Relaxed structures from a DFT study of interstitial W at the Frank partial of interstitial type in Si (Fd-3m)

They can include metastable forms and reference structures, such as a clean host or a free molecule. Learned potentials proposed many of the starting structures, and made any amorphous part.

The defect in the dipole's cell (Si624W, charge -1, net moment 1 μB), relaxed in r2SCAN:
625
Lattice="20.0514 -20.3168 -0.0005 20.2121 20.3168 -0.0013 0 0 15.3992" pbc="T T T"
Si 25.351 -12.416 0.013
Si 25.364 -10.079 0.044
Si 18.648 -9.757 0.015
Si 14.127 -9.134 0.003
Si 20.895 -9.019 0.031
Si 14.141 -6.747 0.039
Si 23.348 5.925 0.043
Si 18.802 9.024 0.031
Si 21.048 9.781 0.007
Si 14.324 12.403 0.026
Si 27.65 -9.564 0.085
Si 27.645 -7.193 0.09
Si 20.921 -6.671 0.064
Si 29.925 -6.682 0.069
Si 23.197 -5.998 0.078
Si 16.377 -5.885 0.059
Si 29.945 -4.327 0.072
Si 23.25 -3.628 0.106
Si 16.395 -3.507 0.107
Si 25.531 -2.947 0.125
Si 11.802 -2.797 0.116
Si 18.675 -2.733 0.11
Si 21.078 2.753 0.105
Si 27.955 3 0.094
Si 23.363 3.532 0.093
Si 16.47 3.603 0.124
Si 16.508 5.979 0.087
Si 9.783 6.546 0.122
Si 18.787 6.672 0.063
Si 12.05 7.12 0.107
Si 12.045 9.496 0.087
Si 14.322 10.055 0.054
Si 25.763 -0.553 0.152
Si 18.742 -0.361 0.172
Si 21.027 0.376 0.16
Si 14.181 2.889 0.156
Si 9.761 4.153 0.17
Si 14.187 0.472 0.269
Si 11.92 -0.289 0.423
W 28.057 0.451 0.504
Si 8.278 -1.325 1.472
Si 5.989 -1.125 1.601
Si 31.486 1.507 1.631
Si 33.564 -1.088 1.739
Si 5.937 1.134 1.658
Si 33.729 1.172 1.678
Si 3.824 1.957 1.749
Si 22.044 18.362 1.743
Si 19.717 -19.141 1.77
Si 6.372 -4.74 1.843
Si 8.496 -3.616 1.841
Si 35.701 -1.919 1.794
Si 37.783 1.986 1.761
Si 33.345 4.851 1.848
Si 22.108 16.023 1.84
Si 19.892 19.165 1.771
Si 24.11 -16.063 1.875
Si 17.547 -15.988 1.853
Si 19.744 -15.206 1.865
Si 26.44 -13.264 1.939
Si 13.106 -13.145 1.872
Si 19.745 -12.877 1.901
Si 15.285 -12.196 1.893
Si 21.98 -12.16 1.918
Si 15.285 -9.842 1.926
Si 10.816 -9.517 1.891
Si 17.512 -9.002 1.943
Si 10.856 -7.149 1.885
Si 33.302 -4.715 1.917
Si 35.595 -4.232 1.883
Si 31.221 3.801 1.851
Si 26.729 3.869 1.929
Si 6.357 4.731 1.899
Si 26.69 6.235 1.921
Si 28.848 7.326 1.88
Si 22.199 9.045 1.934
Si 28.883 9.681 1.881
Si 24.42 9.925 1.913
Si 17.695 12.16 1.92
Si 24.421 12.278 1.884
Si 19.928 12.893 1.897
Si 26.605 13.255 1.864
Si 19.915 15.225 1.862
Si 28.741 -10.467 2.017
Si 21.998 -9.83 1.954
Si 24.274 -9.222 1.972
Si 31 -7.545 2.019
Si 24.287 -6.868 1.999
Si 17.53 -6.641 1.98
Si 26.568 -6.277 2.021
Si 12.985 -6.004 1.968
Si 19.792 -5.876 1.993
Si 26.61 -3.889 2.045
Si 12.974 -3.575 2.03
Si 19.836 -3.507 2.026
Si 22.129 -2.79 2.032
Si 15.24 -2.726 2.039
Si 17.621 2.801 2.049
Si 24.558 2.774 2.019
Si 19.914 3.531 2.023
Si 19.934 5.897 1.989
Si 13.118 6.192 2.035
Si 22.195 6.68 1.966
Si 15.396 6.823 2.009
Si 8.695 7.475 2.032
Si 15.412 9.188 1.978
Si 17.685 9.823 1.953
Si 10.961 10.404 2.016
Si 13.237 13.266 1.952
Si 28.972 -3.497 2.061
Si 28.427 -1.258 2.117
Si 22.24 -0.4 2.056
Si 24.573 0.334 2.065
Si 17.596 0.425 2.102
Si 10.797 3.15 2.13
Si 13.08 3.789 2.071
Si 15.324 -0.335 2.165
Si 10.872 0.717 2.425
Si 28.645 1.183 2.944
Si 8.812 -0.06 3.335
Si 5.003 -1.908 3.549
Si 30.819 0.441 3.566
Si 7.135 1.599 3.579
Si 34.665 1.967 3.634
Si 20.733 -18.341 3.7
Si 32.316 -1.488 3.666
Si 2.844 -1.149 3.658
Si 36.776 -1.131 3.691
Si 2.82 1.161 3.675
Si 36.807 1.185 3.696
Si 18.868 18.364 3.697
Si 20.819 -16 3.787
Si 23.038 -15.27 3.803
Si 16.465 -15.214 3.787
Si 23.071 -12.959 3.842
Si 16.431 -12.893 3.819
Si 18.641 -12.101 3.832
Si 11.981 -10.144 3.82
Si 7.565 -7.656 3.799
Si 9.706 -6.507 3.804
Si 5.165 -4.195 3.759
Si 9.722 -4.123 3.79
Si 32.218 -3.829 3.837
Si 28.033 3.302 3.804
Si 7.443 3.879 3.821
Si 34.509 4.261 3.777
Si 30.082 4.457 3.791
Si 30.048 6.774 3.804
Si 32.182 7.834 3.803
Si 27.737 10.303 3.819
Si 21.042 12.123 3.824
Si 23.251 12.945 3.806
Si 16.602 12.965 3.842
Si 16.619 15.282 3.807
Si 23.208 15.264 3.77
Si 18.834 16.02 3.783
Si 25.352 -12.412 3.866
Si 25.367 -10.074 3.899
Si 18.641 -9.764 3.867
Si 27.653 -9.557 3.94
Si 14.141 -9.115 3.856
Si 20.885 -9.034 3.883
Si 14.149 -6.734 3.89
Si 20.902 -6.692 3.916
Si 23.172 -6.036 3.929
Si 16.384 -5.878 3.91
Si 21.079 2.753 3.946
Si 23.36 3.535 3.922
Si 23.35 5.926 3.893
Si 16.508 5.979 3.935
Si 18.787 6.672 3.911
Si 25.561 6.86 3.882
Si 18.802 9.025 3.879
Si 25.573 9.241 3.854
Si 12.045 9.495 3.94
Si 21.048 9.781 3.857
Si 14.322 10.052 3.902
Si 14.326 12.399 3.871
Si 27.65 -7.182 3.951
Si 29.929 -6.657 3.981
Si 29.946 -4.296 4.044
Si 23.204 -3.68 3.956
Si 16.401 -3.502 3.955
Si 25.469 -3.016 3.977
Si 11.802 -2.799 3.966
Si 18.683 -2.729 3.956
Si 18.763 -0.358 4.005
Si 21.059 0.378 3.98
Si 14.18 2.89 4.004
Si 16.469 3.603 3.971
Si 9.759 4.153 4.021
Si 9.781 6.545 3.973
Si 12.049 7.119 3.957
Si 25.475 -0.641 4.07
Si 14.185 0.472 4.115
Si 27.797 -0.482 4.261
Si 11.919 -0.291 4.271
Si 8.272 -1.325 5.323
Si 5.982 -1.124 5.453
Si 5.93 1.135 5.511
Si 31.492 1.523 5.507
Si 19.73 -19.141 5.631
Si 35.762 -1.928 5.611
Si 33.643 -1.087 5.55
Si 33.737 1.179 5.566
Si 3.816 1.956 5.605
Si 37.802 1.989 5.633
Si 22.043 18.364 5.592
Si 19.89 19.166 5.618
Si 24.109 -16.064 5.726
Si 17.554 -15.985 5.708
Si 19.749 -15.202 5.719
Si 13.103 -13.144 5.734
Si 10.814 -9.532 5.747
Si 10.856 -7.159 5.741
Si 6.37 -4.737 5.695
Si 35.603 -4.235 5.731
Si 8.494 -3.615 5.692
Si 31.207 3.807 5.723
Si 6.356 4.731 5.75
Si 33.338 4.854 5.718
Si 28.847 7.285 5.745
Si 28.882 9.654 5.749
Si 24.417 12.285 5.739
Si 19.927 12.894 5.745
Si 26.602 13.259 5.719
Si 19.916 15.226 5.71
Si 22.107 16.025 5.688
Si 26.44 -13.265 5.79
Si 19.751 -12.872 5.754
Si 15.283 -12.197 5.752
Si 21.985 -12.153 5.771
Si 15.283 -9.844 5.781
Si 22.005 -9.821 5.806
Si 24.282 -9.207 5.827
Si 17.509 -9.004 5.797
Si 17.525 -6.645 5.833
Si 12.983 -6.009 5.82
Si 19.786 -5.881 5.846
Si 33.31 -4.716 5.755
Si 24.531 2.737 5.835
Si 26.793 3.632 5.814
Si 19.932 5.896 5.837
Si 26.738 6.085 5.79
Si 22.193 6.678 5.814
Si 22.197 9.044 5.785
Si 15.413 9.187 5.827
Si 17.685 9.822 5.802
Si 24.414 9.932 5.773
Si 17.695 12.16 5.768
Si 13.242 13.264 5.793
Si 28.743 -10.467 5.87
Si 31.01 -7.559 5.89
Si 24.301 -6.849 5.855
Si 26.584 -6.246 5.879
Si 26.611 -3.845 5.908
Si 12.973 -3.578 5.881
Si 19.823 -3.516 5.881
Si 22.111 -2.801 5.885
Si 15.239 -2.728 5.888
Si 22.16 -0.416 5.93
Si 17.599 0.424 5.939
Si 17.62 2.8 5.895
Si 19.911 3.529 5.867
Si 13.081 3.788 5.92
Si 13.119 6.19 5.884
Si 15.397 6.822 5.858
Si 8.695 7.475 5.883
Si 10.966 10.393 5.875
Si 28.914 -3.296 6.014
Si 15.326 -0.336 6.006
Si 24.436 0.325 5.959
Si 10.798 3.148 5.979
Si 28.886 -0.91 6.338
Si 10.875 0.715 6.273
Si 8.815 -0.06 7.183
Si 30.852 0.114 7.244
Si 4.994 -1.905 7.402
Si 7.14 1.6 7.425
Si 32.506 -1.565 7.508
Si 2.832 -1.148 7.514
Si 36.779 -1.136 7.543
Si 2.814 1.162 7.535
Si 34.674 1.964 7.507
Si 18.872 18.364 7.548
Si 20.726 -18.342 7.568
Si 20.819 -16.001 7.641
Si 16.471 -15.211 7.642
Si 7.564 -7.66 7.65
Si 5.161 -4.19 7.609
Si 9.722 -4.124 7.64
Si 36.812 1.178 7.561
Si 34.516 4.26 7.636
Si 23.203 15.27 7.621
Si 18.838 16.021 7.632
Si 23.038 -15.269 7.655
Si 23.073 -12.958 7.693
Si 16.437 -12.889 7.673
Si 25.354 -12.41 7.717
Si 18.648 -12.092 7.684
Si 11.957 -10.198 7.674
Si 25.37 -10.071 7.749
Si 18.652 -9.752 7.719
Si 14.12 -9.144 7.708
Si 20.9 -9.012 7.734
Si 14.137 -6.754 7.742
Si 9.705 -6.509 7.655
Si 32.234 -3.868 7.684
Si 7.444 3.879 7.67
Si 29.967 4.231 7.663
Si 23.35 5.914 7.736
Si 29.984 6.617 7.665
Si 25.576 6.817 7.713
Si 32.128 7.757 7.659
Si 18.8 9.024 7.729
Si 25.58 9.213 7.69
Si 21.045 9.78 7.707
Si 14.324 10.052 7.75
Si 27.735 10.297 7.671
Si 21.039 12.124 7.674
Si 14.329 12.4 7.717
Si 16.605 12.964 7.691
Si 23.244 12.952 7.656
Si 16.625 15.28 7.657
Si 27.657 -9.551 7.79
Si 27.654 -7.174 7.803
Si 20.925 -6.662 7.767
Si 29.93 -6.636 7.831
Si 23.204 -5.983 7.781
Si 16.373 -5.89 7.762
Si 23.247 -3.606 7.812
Si 16.389 -3.511 7.807
Si 25.533 -2.908 7.834
Si 11.802 -2.799 7.816
Si 18.668 -2.736 7.809
Si 20.998 0.374 7.842
Si 21.069 2.75 7.791
Si 27.927 2.829 7.766
Si 23.358 3.525 7.763
Si 16.471 3.601 7.82
Si 16.508 5.977 7.785
Si 9.783 6.544 7.822
Si 18.786 6.67 7.76
Si 12.052 7.114 7.809
Si 12.049 9.487 7.794
Si 29.943 -4.262 7.89
Si 25.539 -0.481 7.927
Si 18.723 -0.363 7.862
Si 14.182 2.887 7.852
Si 9.76 4.152 7.87
Si 14.19 0.47 7.962
Si 11.922 -0.291 8.119
Si 27.811 0.266 8.079
Si 8.273 -1.324 9.171
Si 5.983 -1.123 9.301
Si 31.336 1.358 9.269
Si 33.696 -1.101 9.443
Si 5.941 1.136 9.358
Si 33.629 1.162 9.378
Si 19.71 -19.142 9.497
Si 6.369 -4.735 9.542
Si 8.493 -3.614 9.54
Si 35.803 -1.936 9.487
Si 3.83 1.957 9.452
Si 37.775 1.983 9.507
Si 22.103 16.03 9.54
Si 22.027 18.368 9.45
Si 19.87 19.165 9.484
Si 24.112 -16.063 9.576
Si 17.55 -15.99 9.563
Si 19.747 -15.203 9.571
Si 26.442 -13.264 9.639
Si 13.08 -13.185 9.58
Si 19.752 -12.872 9.605
Si 15.264 -12.217 9.598
Si 21.986 -12.15 9.62
Si 15.275 -9.86 9.629
Si 10.808 -9.543 9.596
Si 17.503 -9.012 9.646
Si 10.853 -7.167 9.588
Si 33.319 -4.733 9.606
Si 35.609 -4.241 9.582
Si 31.184 3.674 9.557
Si 6.359 4.731 9.599
Si 33.303 4.804 9.563
Si 26.724 6.068 9.642
Si 28.837 7.254 9.596
Si 22.197 9.038 9.631
Si 28.882 9.632 9.593
Si 24.414 9.924 9.605
Si 17.694 12.16 9.62
Si 24.416 12.279 9.578
Si 19.925 12.895 9.597
Si 13.248 13.253 9.645
Si 26.598 13.261 9.564
Si 19.914 15.228 9.563
Si 28.745 -10.468 9.717
Si 22.009 -9.816 9.655
Si 24.286 -9.197 9.674
Si 31.011 -7.554 9.731
Si 24.307 -6.835 9.702
Si 17.522 -6.651 9.682
Si 26.588 -6.227 9.724
Si 12.979 -6.015 9.67
Si 19.784 -5.882 9.694
Si 12.971 -3.581 9.731
Si 19.818 -3.518 9.73
Si 22.105 -2.793 9.739
Si 15.235 -2.73 9.74
Si 24.484 2.749 9.711
Si 17.62 2.799 9.747
Si 19.914 3.528 9.721
Si 26.743 3.614 9.686
Si 19.932 5.894 9.686
Si 13.122 6.183 9.733
Si 22.195 6.67 9.663
Si 15.398 6.821 9.708
Si 8.697 7.474 9.732
Si 15.413 9.187 9.677
Si 17.685 9.822 9.652
Si 10.966 10.396 9.721
Si 26.62 -3.819 9.752
Si 28.898 -3.187 9.804
Si 22.122 -0.414 9.776
Si 24.379 0.348 9.803
Si 17.587 0.423 9.801
Si 10.799 3.147 9.828
Si 13.083 3.783 9.77
Si 15.318 -0.337 9.863
Si 28.812 -0.737 10.093
Si 10.878 0.715 10.122
Si 8.818 -0.061 11.031
Si 30.789 0.086 11.146
Si 4.997 -1.905 11.249
Si 7.143 1.599 11.277
Si 20.748 -18.341 11.407
Si 32.474 -1.572 11.357
Si 2.836 -1.149 11.363
Si 36.755 -1.137 11.437
Si 2.831 1.16 11.378
Si 36.719 1.178 11.41
Si 34.544 1.933 11.361
Si 18.854 18.367 11.424
Si 20.825 -16 11.488
Si 23.042 -15.267 11.503
Si 16.45 -15.226 11.489
Si 23.076 -12.956 11.541
Si 16.424 -12.902 11.519
Si 18.638 -12.099 11.531
Si 11.956 -10.206 11.519
Si 7.562 -7.66 11.491
Si 9.703 -6.509 11.5
Si 5.161 -4.19 11.457
Si 9.721 -4.124 11.487
Si 32.235 -3.875 11.526
Si 7.446 3.878 11.52
Si 29.962 4.184 11.5
Si 34.489 4.236 11.486
Si 29.989 6.585 11.507
Si 32.121 7.746 11.504
Si 25.572 9.224 11.527
Si 27.731 10.298 11.508
Si 21.039 12.123 11.522
Si 16.605 12.963 11.545
Si 23.244 12.952 11.497
Si 16.623 15.28 11.512
Si 23.204 15.27 11.466
Si 18.835 16.022 11.486
Si 25.357 -12.407 11.564
Si 25.372 -10.067 11.596
Si 18.647 -9.759 11.566
Si 27.659 -9.551 11.635
Si 14.118 -9.148 11.555
Si 20.896 -9.016 11.582
Si 27.654 -7.174 11.641
Si 14.137 -6.757 11.59
Si 20.922 -6.666 11.615
Si 29.921 -6.611 11.649
Si 23.2 -5.985 11.629
Si 16.373 -5.891 11.61
Si 27.878 2.846 11.644
Si 23.349 3.528 11.649
Si 23.344 5.917 11.594
Si 16.508 5.979 11.635
Si 18.787 6.67 11.611
Si 25.562 6.834 11.553
Si 18.8 9.024 11.579
Si 12.052 9.478 11.634
Si 21.046 9.779 11.554
Si 14.325 10.05 11.602
Si 14.33 12.397 11.573
Si 29.933 -4.221 11.676
Si 23.242 -3.61 11.662
Si 16.39 -3.512 11.657
Si 25.525 -2.908 11.68
Si 11.801 -2.799 11.666
Si 18.67 -2.735 11.661
Si 18.729 -0.362 11.718
Si 21.007 0.376 11.71
Si 21.065 2.751 11.653
Si 14.183 2.888 11.705
Si 16.472 3.602 11.672
Si 9.761 4.151 11.719
Si 9.784 6.542 11.671
Si 12.054 7.108 11.654
Si 25.457 -0.482 11.756
Si 14.187 0.471 11.818
Si 27.689 0.289 11.877
Si 11.921 -0.291 11.971
Si 8.277 -1.324 13.019
Si 5.987 -1.124 13.149
Si 5.942 1.135 13.21
Si 31.198 1.305 13.239
Si 19.721 -19.144 13.319
Si 33.519 1.153 13.27
Si 3.83 1.956 13.302
Si 37.789 1.983 13.311
Si 22.039 18.362 13.301
Si 19.885 19.164 13.336
Si 24.112 -16.064 13.425
Si 17.554 -15.991 13.403
Si 19.748 -15.203 13.414
Si 13.074 -13.19 13.427
Si 15.26 -12.22 13.444
Si 10.81 -9.536 13.438
Si 10.854 -7.162 13.433
Si 6.37 -4.734 13.389
Si 35.597 -4.237 13.432
Si 8.494 -3.613 13.389
Si 35.708 -1.922 13.362
Si 33.568 -1.108 13.353
Si 31.151 3.655 13.423
Si 6.358 4.73 13.448
Si 33.28 4.795 13.408
Si 28.84 7.273 13.428
Si 28.883 9.645 13.427
Si 24.408 9.94 13.444
Si 24.414 12.29 13.421
Si 19.927 12.893 13.447
Si 26.599 13.263 13.408
Si 19.915 15.225 13.413
Si 22.107 16.022 13.391
Si 26.441 -13.266 13.487
Si 19.751 -12.872 13.45
Si 21.986 -12.151 13.467
Si 15.273 -9.861 13.476
Si 22.008 -9.817 13.503
Si 24.285 -9.201 13.521
Si 17.502 -9.013 13.493
Si 31.008 -7.569 13.545
Si 24.306 -6.839 13.549
Si 17.522 -6.651 13.53
Si 12.981 -6.012 13.517
Si 19.785 -5.882 13.543
Si 33.309 -4.728 13.462
Si 19.93 5.896 13.538
Si 26.715 6.115 13.474
Si 22.19 6.677 13.516
Si 22.195 9.044 13.482
Si 15.413 9.188 13.529
Si 17.686 9.822 13.504
Si 17.695 12.159 13.472
Si 13.241 13.257 13.497
Si 28.742 -10.471 13.563
Si 26.591 -6.241 13.566
Si 26.625 -3.835 13.592
Si 12.972 -3.579 13.58
Si 19.824 -3.517 13.579
Si 28.926 -3.212 13.611
Si 22.112 -2.792 13.592
Si 15.237 -2.729 13.589
Si 22.158 -0.411 13.638
Si 24.52 2.739 13.577
Si 17.62 2.8 13.601
Si 19.912 3.53 13.578
Si 26.754 3.689 13.558
Si 13.082 3.787 13.621
Si 13.12 6.189 13.586
Si 15.398 6.823 13.559
Si 8.695 7.472 13.58
Si 10.965 10.386 13.551
Si 15.322 -0.336 13.715
Si 24.435 0.321 13.713
Si 17.593 0.424 13.656
Si 10.799 3.149 13.679
Si 28.449 -0.822 13.907
Si 10.876 0.716 13.973
Si 8.817 -0.062 14.883
Si 5.005 -1.908 15.098
Si 7.144 1.599 15.129
Si 34.631 1.954 15.143
Si 20.733 -18.342 15.248
Si 32.268 -1.53 15.248
Si 2.846 -1.149 15.21
Si 30.524 0.191 15.231
Si 2.821 1.161 15.224
Si 36.78 1.178 15.221
Si 20.819 -16.002 15.336
Si 16.463 -15.217 15.328
Si 7.564 -7.652 15.337
Si 9.706 -6.504 15.347
Si 5.165 -4.195 15.308
Si 9.722 -4.12 15.336
Si 36.75 -1.137 15.271
Si 34.509 4.251 15.313
Si 27.735 10.31 15.35
Si 23.208 15.263 15.319
Si 18.833 16.019 15.335
Si 18.85 18.364 15.263
Si 23.038 -15.271 15.352
Si 23.07 -12.961 15.389
Si 16.432 -12.894 15.362
Si 18.643 -12.096 15.377
Si 11.965 -10.177 15.367
Si 32.223 -3.864 15.385
Si 7.445 3.88 15.37
Si 29.977 4.32 15.354
Si 30.008 6.674 15.352
Si 25.55 6.887 15.381
Si 32.143 7.787 15.351
Si 25.565 9.259 15.367
Si 21.042 12.123 15.373
Si 23.251 12.943 15.353
Si 16.601 12.967 15.394
Si 16.618 15.283 15.36
